Relaxed crystal structures

Nb4SnC2 (Cmcm), relaxed in r2SCAN:
{"group": "Cmcm", "cell": {"a": 3.359, "b": 10.834, "c": 11.476}, "sites": [["Nb", "4a", 0, 0, 0], ["Nb", "4c", 0, 0.4028, 0.25], ["Nb", "8f", 0, 0.2571, 0.602], ["Sn", "4c", 0, 0.1042, 0.25], ["C", "8f", 0, 0.365, 0.0599]]}

Ta4GeC2 (Cmcm), relaxed in r2SCAN:
{"group": "Cmcm", "cell": {"a": 3.313, "b": 10.501, "c": 11.032}, "sites": [["Ta", "4a", 0, 0, 0], ["Ta", "4c", 0, 0.4202, 0.25], ["Ta", "8f", 0, 0.2647, 0.6089], ["Ge", "4c", 0, 0.1059, 0.25], ["C", "8f", 0, 0.3632, 0.062]]}

Nb4GeC2 (Cmcm), relaxed in r2SCAN:
{"group": "Cmcm", "cell": {"a": 3.328, "b": 10.535, "c": 11.118}, "sites": [["Nb", "4a", 0, 0, 0], ["Nb", "4c", 0, 0.4214, 0.25], ["Nb", "8f", 0, 0.2645, 0.6081], ["Ge", "4c", 0, 0.107, 0.25], ["C", "8f", 0, 0.3633, 0.0621]]}
